Relaxed structures: amorphous Ge30As27Sb9Te34

A learned potential made each cell by melting and quenching, and DFT then relaxed it at 0 K.

A cell of the glass, with its volume free (27 As, 30 Ge, 9 Sb and 34 Te atoms), relaxed in r2SCAN+rVV10:
100
Lattice="14.3653 0 0 0 14.3653 0 0 0 14.3653" pbc="T T T"
Ge 12.371 0.435 0.43
Ge 13.633 5.038 0.399
Te 1.051 12.184 0.365
Te 8.32 14.331 0.704
As 4.934 6.643 0.975
As 3.582 12.666 0.978
Sb 10.67 2.315 1.359
Ge 7.292 7.311 1.461
Te 3.773 10.161 1.716
As 5.023 4.458 2.042
Te 13.74 8.98 2.059
As 12.634 3.883 2.399
Ge 2.602 4.247 2.393
Te 10.244 9.908 2.65
Sb 11.388 7.329 2.858
Ge 7.68 9.394 2.905
Te 12.786 14.15 2.911
Te 8.438 5.46 2.955
Ge 1.875 7.937 3.031
Sb 6.623 11.956 2.985
Sb 2.44 1.68 3.052
Te 6.577 1.517 3.26
Ge 14.107 2.019 3.342
Te 0.984 5.57 3.939
Ge 6.096 4.977 4.199
As 8.845 12.727 4.355
Te 1.527 12.865 4.467
As 7.995 0.565 5.235
Te 10.444 1.67 5.182
Te 5.258 7.271 5.222
Ge 7.545 8.553 5.237
Ge 5.278 11.379 5.263
As 11.808 7.492 5.517
Te 1.458 8.807 5.546
Te 3.233 2.7 5.594
Ge 5.942 2.84 5.583
Ge 2.85 10.966 5.73
As 12.526 5.166 5.842
Te 13.902 2.144 5.964
Ge 9.507 7.508 6.455
Te 5.019 13.701 6.513
Ge 10.552 3.853 6.651
As 8.691 11.748 6.652
As 6.761 10.218 6.84
Sb 0.893 14.104 6.935
Te 8.402 5.228 7.002
Te 12.941 12.419 7.128
Ge 2.62 5.718 7.283
Ge 7.191 13.292 7.899
As 10.879 13.805 8.044
Ge 13.292 4.952 8.233
Te 2.704 11.63 8.289
As 1.137 3.911 8.42
Te 4.808 4.71 8.523
Te 10.324 8.998 8.587
Te 7.762 1.327 8.835
Sb 0.57 9.737 8.825
As 11.29 3.692 8.992
Ge 11.954 1.355 9.23
Te 2.695 7.817 9.282
As 13.463 7.081 9.447
As 14.339 1.25 9.835
Te 6.638 7.83 9.847
Te 3.661 0.899 9.938
As 10.576 12.272 10.006
Te 6.748 11.824 10.095
Ge 3.854 3.445 10.567
Sb 11.105 7.02 10.652
Ge 8.383 9.649 10.707
Te 8.132 4.469 10.775
As 0.004 13.322 10.774
As 1.443 4.153 10.851
Ge 1.047 6.577 10.922
As 7.041 0.648 11.287
Ge 8.71 13.134 11.437
Ge 12.1 13.221 11.649
Te 11.02 1.264 11.732
Sb 0.422 10.225 11.812
Te 3.454 10.715 11.763
Ge 13.497 2.456 11.957
Ge 7.03 6.468 12.035
Ge 3.387 0.138 12.408
As 7.622 2.682 12.618
Ge 5.276 3.479 12.626
As 12.587 4.728 12.554
Te 11.874 9.009 12.579
Ge 1.032 14.015 12.907
As 4.847 5.875 12.989
As 1.334 7.952 12.97
As 4.711 12.577 13.132
Te 6.857 9.836 13.472
As 8.428 7.736 13.676
Ge 4.211 8.866 13.682
Te 10.33 4.377 13.775
Sb 9.328 12.069 13.87
As 0.084 1.575 14.036
As 12.024 12.493 13.956
Ge 13.571 7.552 14.197
Te 4.168 1.794 14.268
Te 1.803 4.838 14.299

A cell of the glass, with its volume free (27 As, 30 Ge, 9 Sb and 34 Te atoms), relaxed in r2SCAN+rVV10:
100
Lattice="14.3705 0 0 0 14.3705 0 0 0 14.3705" pbc="T T T"
As 9.074 13.178 0.05
Sb 7.234 11.075 0.691
Ge 5.534 7.174 0.792
Te 10.222 9.426 0.77
Ge 7.977 4.367 1.156
Te 8.234 1.76 1.304
Te 13.51 7.008 1.413
Te 1.828 13.205 1.737
Ge 9.073 7.294 1.81
Ge 1.192 8.585 1.854
Ge 2.051 1.508 1.986
As 10.153 5.09 2.041
Te 2.914 6.53 1.985
Te 12.068 0.659 2.072
Sb 12.217 10.884 2.149
Ge 10.435 12.929 2.124
Te 6.155 13.241 2.241
As 5.989 9.078 2.582
Te 6.304 4.994 3.048
Te 0.051 2.779 3.079
Te 4.19 1.978 3.472
Ge 3.949 8.276 3.656
Ge 7.484 7.517 3.812
Ge 2.871 11.966 3.87
As 1.915 9.655 4.057
Te 8.768 13.292 4.145
Ge 10.118 1.534 4.288
As 1.09 4.802 4.38
Ge 5.373 11.597 4.353
Te 11.823 4.537 4.812
Sb 12.74 8.111 4.939
Te 13.479 10.941 5.034
Ge 3.509 4.19 5.087
As 1.503 13.33 5.436
Ge 3.467 0.531 5.651
Te 12.086 0.575 5.934
Te 8.842 9.785 5.894
Te 4.241 7.152 6.075
Ge 7.006 6.121 6.236
Ge 10.757 12.479 6.166
Te 5.646 13.618 6.161
As 14.029 4.346 6.368
As 10.537 7.858 6.449
Ge 9.582 4.739 6.464
Te 8.467 2.215 6.556
Sb 4.04 9.982 6.828
Sb 0.045 6.935 7.022
Te 3.175 2.587 7.289
Ge 7.543 8.176 7.657
As 1.464 10.086 7.762
Sb 12.75 11.26 7.845
As 1.981 12.555 7.766
Ge 10.414 1.101 8.111
Te 8.916 13.141 8.23
As 14.116 13.488 8.39
Te 11.039 4.462 8.791
Te 6.717 4.777 8.845
As 11.008 8.626 8.752
Ge 12.511 6.699 8.885
Te 5.752 9.618 9.014
Sb 5.985 1.809 9.193
As 3.023 6.069 9.668
As 8.89 7.864 9.72
Ge 10.764 11.917 9.711
Te 0.462 2.706 9.803
Te 4.97 13.333 9.843
As 2.736 0.49 10.111
As 1.817 10.065 10.228
Ge 8.927 5.364 10.382
As 13.787 10.363 10.837
Ge 14.15 12.821 10.76
Sb 5.335 6.824 10.89
Ge 1.656 7.688 10.904
Ge 2.479 4.015 11.019
Te 8.138 1.36 11.173
As 4.174 2.17 11.222
Te 13.662 6.528 11.235
Te 11.781 14.014 11.284
Te 9.84 10.361 11.694
Ge 6.793 13.22 11.87
As 1.758 13.588 12.034
As 13.836 2.755 12.249
Ge 7.516 4.736 13.02
Te 4.784 4.999 13.098
As 4.615 8.394 13.056
Ge 10.914 12.245 13.13
As 1.259 4.219 13.229
Te 4.952 11.004 13.226
As 2.273 7.704 13.296
Ge 13.736 9.917 13.295
As 0.513 0.803 13.442
Ge 6.667 2.114 13.366
Te 8.011 7.361 13.665
Ge 12.209 7.913 13.673
Te 5.071 14.314 13.703
As 2.514 2.161 13.984
Te 11.342 4.466 14.148
Sb 10.65 1.703 14.158
As 1.655 9.92 14.185
As 13.056 12.068 14.288

A cell of the glass, with its volume free (27 As, 30 Ge, 9 Sb and 34 Te atoms), relaxed in r2SCAN+rVV10:
100
Lattice="14.4056 0 0 0 14.4056 0 0 0 14.4056" pbc="T T T"
Sb 3.831 8.019 0.07
Te 10.986 12.315 0.23
Sb 14.327 13.699 0.192
Te 8.165 9.322 0.313
Ge 0.356 6.213 0.562
Ge 2.329 2.305 0.693
Te 5.209 11.479 0.9
Ge 11.799 8.542 1.099
As 14.265 8.563 1.064
As 10.529 6.398 1.402
Te 3.682 0.168 1.555
Te 14.323 2.525 1.913
Te 3.656 4.188 1.908
Te 9.317 2.589 1.96
Te 0.617 11.856 2.259
Ge 1.163 4.862 2.603
Te 6.707 5.99 2.553
Ge 8.969 8.069 2.586
Ge 10.551 11.89 2.789
Ge 11.792 4.76 2.951
As 8.329 13.062 3.056
As 2.363 7.682 3.226
As 11.145 9.531 3.302
Ge 1.958 13.82 3.433
As 0.108 8.623 3.524
Ge 9.654 0.63 3.698
Te 12.01 13.937 3.723
Ge 8.174 4.128 3.764
Te 3.281 10.069 4.013
Ge 0.634 1.39 4.314
Te 12.8 6.868 4.474
Te 7.296 9.766 4.452
Sb 3.009 2.677 4.836
As 10.107 5.234 4.811
Te 4.094 13.147 4.883
As 1.171 4.62 5.109
As 6.905 2.463 5.157
Ge 2.488 6.683 5.447
Sb 7.778 12.43 5.609
Ge 5.017 9.106 5.698
As 8.961 1.373 5.94
As 4.917 6.646 5.896
Sb 9.26 8.755 6.345
Ge 10.42 3.377 6.389
Te 10.273 11.401 6.473
Te 0.319 11.755 6.535
As 14.279 0.01 6.756
Te 12.851 2.828 7.004
As 7.894 5.817 7.229
Te 1.285 8.188 7.167
Te 2.162 1.377 7.385
Ge 6.676 3.627 7.353
Ge 14.004 6.077 7.432
Ge 3.442 13.297 7.506
Te 5.265 10.318 7.997
Te 5.823 0.052 8.205
Te 4.315 4.089 8.407
As 9.782 4.701 8.384
As 4.547 6.729 8.35
Te 11.779 7.516 8.433
Ge 7.542 9.004 8.517
Ge 13.725 11.464 8.908
As 11.879 13.095 9.124
Ge 8.224 2.99 9.165
As 6.853 6.728 9.26
Sb 13.79 0.525 9.407
As 9.802 1.125 9.539
Te 0.844 4.986 9.795
Ge 12.618 9.41 9.957
Te 8.272 10.585 10.496
Te 1.108 12.663 10.491
As 4.732 0.035 10.598
Te 2.887 8.999 10.63
As 11.102 2.85 10.82
Sb 12.27 5.713 11.182
As 7.141 3.583 11.294
Ge 10.747 10.346 11.319
Ge 1.529 6.889 11.406
As 5.484 12.218 11.39
As 8.735 14.271 11.357
As 11.526 12.715 11.515
Ge 6.662 1.196 11.592
Te 9.681 6.897 11.757
Te 13.625 8.092 12.074
Te 2.634 1.787 12.531
Ge 9.311 3.244 12.504
Te 5.704 7.188 12.548
Sb 13.798 11.699 12.61
Te 12.203 1.389 12.677
As 2.332 9.797 13.055
Ge 3.834 11.782 13.126
As 9.486 0.974 13.495
Ge 7.068 12.508 13.541
As 2.392 5.962 13.564
Ge 2.462 13.805 13.707
Te 13.101 4.555 13.771
Ge 9.266 5.391 13.827
Ge 10.549 9.863 13.808
Te 6.594 0.796 14.144
Sb 6.59 5.035 14.211

A cell of the glass, with its volume free (27 As, 30 Ge, 9 Sb and 34 Te atoms), relaxed in r2SCAN+rVV10:
100
Lattice="14.4337 0 0 0 14.4337 0 0 0 14.4337" pbc="T T T"
As 12.471 10.129 0.081
Ge 4.904 8.688 0.263
Te 11.636 4.687 0.504
Te 12.017 0.79 0.806
Te 1.827 5.49 0.776
Te 1.9 11.149 0.93
Ge 5.67 12.795 0.854
Ge 10.534 6.854 1.401
As 8.001 4.264 1.514
As 5.557 4.451 1.485
Te 3.287 13.673 1.541
As 9.504 12.21 1.708
Te 7.718 14.247 1.836
Ge 3.526 7.263 1.862
Te 5.977 10.418 2.04
As 8.17 6.613 2.055
Ge 11.984 2.921 2.428
As 14.34 5.71 2.619
Ge 5.66 2.222 2.733
Ge 11.291 13.558 2.772
Te 2.991 2.449 3.036
As 5.174 6.077 3.301
Te 11.671 8.083 3.43
As 14.121 3.434 3.548
Te 2.07 8.663 3.538
Te 13.138 11.883 3.55
Ge 0.6 13.783 3.921
As 10.037 2.616 3.973
Ge 3.952 11.094 3.998
Te 9.256 9.26 4.244
Ge 3.411 4.747 4.395
Ge 1.439 6.253 4.475
Te 5.366 13.607 4.457
As 11.01 0.48 4.85
Sb 7.821 12.3 5.089
Te 6.344 2.733 5.323
Te 5.481 9.404 5.528
Ge 13.2 4.213 5.706
Ge 13.398 0.087 5.789
Sb 2.395 1.795 5.797
Te 10.561 4.408 5.786
Te 1.668 12.112 5.785
As 14.291 6.359 6.348
Te 7.359 6.008 6.41
As 4.194 3.687 6.485
As 9.382 14.006 6.504
Ge 8.847 8.091 6.6
Sb 10.953 11.779 6.794
Sb 3.732 13.796 6.777
Te 3.238 7.725 7.115
Te 11.31 7.53 7.294
Sb 6.291 11.463 7.336
Te 13.825 2.251 7.401
As 13.029 13.086 7.786
Ge 8.124 9.808 8.233
Sb 1.568 5.666 8.265
Ge 11.675 0.698 8.553
As 7.847 2.883 8.591
Ge 7.571 5.439 9.076
Te 14.103 9.824 9.101
Ge 11.561 9.146 9.336
As 9.991 11.076 9.282
Ge 4.102 8.7 9.392
Te 7.241 13.728 9.396
Te 3.338 11.19 9.621
As 5.055 5.145 9.728
As 2.258 2.13 9.76
As 4.349 0.874 9.865
As 0.394 7.439 9.976
Ge 5.899 2.832 10.093
Te 6.678 8.58 10.1
As 1.128 14.385 10.187
Ge 9.715 0.042 10.257
Te 9.683 2.755 10.413
Te 13.91 4.157 10.765
Te 13.054 0.347 10.909
Te 11.071 7.376 11.327
Sb 2.612 7.748 11.449
Sb 7.498 11.737 11.533
As 1.896 10.304 11.759
Sb 2.12 3.485 12.082
Ge 13.631 6.542 12.099
Ge 4.029 0.011 12.165
As 5.372 5.583 12.155
Te 11.941 11.388 12.315
As 7.825 6.079 12.403
Ge 6.267 3.305 12.495
As 1.615 13.999 12.547
Ge 13.074 2.354 12.709
Te 8.681 14.098 12.757
Ge 5.25 12.387 12.899
As 8.464 3.9 13.471
Ge 3.632 10.555 13.468
As 0.926 1.708 13.635
Te 4.466 1.996 13.838
Ge 10.854 8.388 13.868
Te 8.607 9.695 14.02
Ge 10.755 13.044 14.057
Te 0.243 8.773 14.183
Ge 7.184 7.486 14.365

A cell of the glass, with its volume free (27 As, 30 Ge, 9 Sb and 34 Te atoms), relaxed in r2SCAN+rVV10:
100
Lattice="14.4151 0 0 0 14.4151 0 0 0 14.4151" pbc="T T T"
Te 9.624 11.454 0.127
As 5.226 3.272 0.179
Ge 3.154 4.841 0.446
Sb 6.473 7.66 0.409
Te 6.351 13.901 0.741
As 13.911 9.128 1.012
As 0.868 7.042 1.05
Te 2.366 14.149 1.572
Ge 0.96 1.873 1.758
Sb 4.781 1.453 2.017
Te 9.773 1.229 2.238
Te 4.45 6.523 2.234
Sb 12.215 3.997 2.336
As 13.112 1.474 2.544
As 7.9 4.878 2.498
Te 12.394 12.368 2.505
Te 7.795 8.791 2.701
Te 2.201 3.847 2.835
Ge 13.798 6.101 2.837
Sb 11.953 8.142 2.769
Te 1.978 9.975 3.441
Sb 4.492 11.281 3.361
As 5.64 4.55 3.508
Ge 8.67 2.96 3.825
Te 7.907 12.779 3.831
Ge 10.413 13.653 3.863
Ge 8.173 6.633 4.234
Sb 14.395 12.963 4.503
Ge 10.649 6.57 4.78
Te 3.651 13.577 4.758
As 13.771 1.165 4.899
As 0.031 6.516 5.231
As 12.902 9.008 5.226
Sb 11.17 11.078 5.278
Te 10.624 3.918 5.442
As 5.645 9.881 5.381
Te 7.059 1.845 5.536
As 6.064 6.047 5.502
As 2.491 6.916 5.555
Ge 2.142 9.339 5.98
Sb 11.476 0.368 6.077
Ge 7.339 11.59 6.068
Te 3.321 2.717 6.366
Te 13.988 4.281 6.719
As 12.843 12.566 6.719
Ge 7.039 4.178 6.772
As 11.406 7.793 6.878
Ge 3.946 12.538 7.093
As 4.099 10.102 7.253
Te 9.275 10.289 7.274
As 0.273 9.79 7.543
As 9.325 4.578 7.649
Ge 1.953 4.28 7.885
As 2.75 6.58 7.949
Te 6.321 13.298 7.898
Ge 13.066 6.375 8.119
Te 6.775 7.874 8.281
Te 1.961 13.581 8.415
As 9.445 2.408 8.84
Ge 0.691 7.705 8.787
Ge 4.046 1.925 8.902
As 5.794 3.881 8.871
Te 13.101 1.487 9.117
Ge 9.256 7.257 9.379
Ge 1.078 11.304 9.381
Ge 7.849 11.343 9.85
Ge 5.896 6.124 9.959
As 13.263 12.146 10.13
Te 2.061 3.249 10.205
Te 9.68 13.367 10.229
Ge 11.371 3.024 10.306
Ge 7.661 3.186 10.328
Te 12.047 5.558 10.413
Ge 5.001 13.795 10.559
Te 9.559 9.455 11.047
As 0.863 8.103 11.232
Ge 2.305 10.14 11.212
Sb 14.22 14.396 11.299
Te 8.132 5.625 11.387
As 12.958 8.962 11.376
As 6.584 1.256 11.451
Te 4.011 6.518 11.643
Ge 4.733 9.276 11.693
Te 6.28 11.933 11.973
As 4.628 2.506 12.342
As 13.141 11.19 12.377
Te 3.272 0.244 12.498
Ge 11.282 2.717 12.826
Ge 9.647 13.392 12.785
Te 1.214 11.477 13.195
Te 12.025 0.202 13.364
Ge 7.896 0.649 13.437
As 14.249 6.018 13.426
Ge 8.656 9.137 13.521
Ge 12.709 7.921 13.605
Te 0.636 2.503 13.651
Te 8.872 3.08 13.836
Ge 12.984 4.048 14.176
Te 10.314 7.086 14.204
Te 4.315 9.417 14.37

A cell of the glass, with its volume free (27 As, 30 Ge, 9 Sb and 34 Te atoms), relaxed in r2SCAN+rVV10:
100
Lattice="14.3138 0 0 0 14.3138 0 0 0 14.3138" pbc="T T T"
As 1.162 1.586 0.024
Ge 10.794 2.045 0.124
Te 0.581 11.787 0.203
As 10.373 13.853 0.196
As 3.533 0.081 0.292
As 4.728 6.198 0.387
Ge 13.731 5.055 0.642
Sb 7.143 1.786 0.688
As 1.552 8.595 1.066
As 11.536 5.951 1.19
As 4.602 2.04 1.44
Ge 5.166 12.848 1.357
Te 11.554 10.093 1.576
Ge 10.271 3.917 1.841
Ge 2.887 6.718 1.951
Ge 5.661 9.16 2.021
Ge 8.663 12.093 2.066
Te 7.903 4.995 2.258
Te 1.314 4.636 2.433
Sb 9.672 8.076 2.443
Te 13.174 13.906 2.49
Te 6.897 14.1 2.886
Te 4.134 11.199 3.017
As 1.203 10.034 3.106
Ge 13.087 9.497 3.634
Te 7.732 9.928 3.649
Te 4.408 7.497 4.021
Sb 0.236 1.518 4.06
Te 11.337 3.121 4.087
Te 2.59 14.251 4.165
Te 11.892 7.436 4.715
As 9.576 13.608 4.705
Ge 12.041 13.329 4.796
As 7.104 2.578 4.932
Ge 2.237 8.742 5.013
Ge 9.435 1.746 5.3
As 12.575 11.045 5.527
Te 3.17 3.886 5.639
Te 8.935 6.054 5.69
Te 0.964 6.659 5.82
Ge 3.809 1.364 5.985
Sb 10.205 9.87 6.029
As 6.168 0.677 6.228
Te 13.279 0.63 6.472
As 6.983 4.382 6.626
Sb 5.446 11.276 6.551
As 2.897 10.318 6.813
Ge 1.254 12.245 6.889
Te 8.924 12.478 6.973
Te 6.483 8.729 7.272
Te 10.177 2.269 7.748
Ge 10.499 6.503 7.742
Te 12.562 4.886 7.788
Ge 13.806 10.687 7.849
As 11.564 8.734 8.041
As 2.65 1.128 8.141
Ge 0.706 2.931 8.066
Sb 4.222 4.898 8.097
Ge 14.309 6.914 8.348
Ge 6.59 1.431 8.554
As 8.005 3.436 8.606
Ge 2.567 13.05 8.917
Sb 3.071 8.721 9.006
As 5.008 12.44 8.953
Te 12.284 12.476 9.061
Ge 4.419 2.397 9.198
Te 1.698 5.023 9.574
Ge 6.432 9.252 9.841
Te 9.03 6.561 9.957
Te 13.817 1.553 10.13
Ge 10.213 8.934 10.117
Te 8.44 10.826 10.343
As 4.481 10.544 10.408
Te 0.709 9.402 10.476
As 10.216 0.256 10.559
Te 7.58 0.098 10.776
Te 5.97 7.056 11.24
As 12.708 5.747 11.353
Ge 2.314 13.022 11.463
Ge 4.012 1.986 11.573
Ge 12.799 11.77 11.563
Ge 12.861 3.348 11.738
Te 10.218 2.688 11.854
Te 11.689 9.229 12.235
As 10.564 12.816 12.288
As 4.428 14.013 12.332
Te 6.123 3.394 12.401
Ge 1.948 10.761 12.51
Sb 0.081 13.948 12.648
As 2.155 3.206 12.722
As 3.675 7.295 12.716
Te 0.229 6.541 13.001
Sb 10.533 6.238 13.063
Ge 8.009 13.995 13.468
Ge 7.704 5.763 13.947
As 3.541 9.463 13.986
As 13.248 2.786 14.122
Ge 4.132 3.858 14.108
Te 6.864 11.585 14.114
Te 8.228 8.357 14.198
